Relaxed structures from a DFT study of the gas-phase ligand exchange RuF5 + BH3 → RuHF4 + BH2F

They can include metastable forms and fragments. Learned potentials proposed many of the starting structures.

The products' complex (1 B, 5 F, 3 H and 1 Ru atoms, quartet), relaxed in ωB97X-D3(BJ):
10
pbc="F F F"
Ru -1.262 0.846 -0.393
F -2.232 -0.694 -0.213
F -0.382 2.398 -0.796
F 0.081 -0.114 -1.22
F 1.208 -0.646 1.335
F -2.659 1.811 0.276
B 1.771 -1.255 0.281
H 2.687 -0.698 -0.251
H -0.579 0.694 0.987
H 1.366 -2.344 -0.006

The reactants' complex (1 B, 5 F, 3 H and 1 Ru atoms, quartet), relaxed in ωB97X-D3(BJ):
10
pbc="F F F"
Ru -0.957 1.046 -0.424
F -1.382 2.524 -1.417
F -2.592 0.258 -0.658
F -0.461 -0.664 0.853
F -0.001 0.114 -1.685
F 0.515 1.834 0.363
B 0.798 -1.266 0.897
H 0.957 -2.179 1.637
H 1.382 -1.238 -0.243
H 1.74 -0.429 0.678
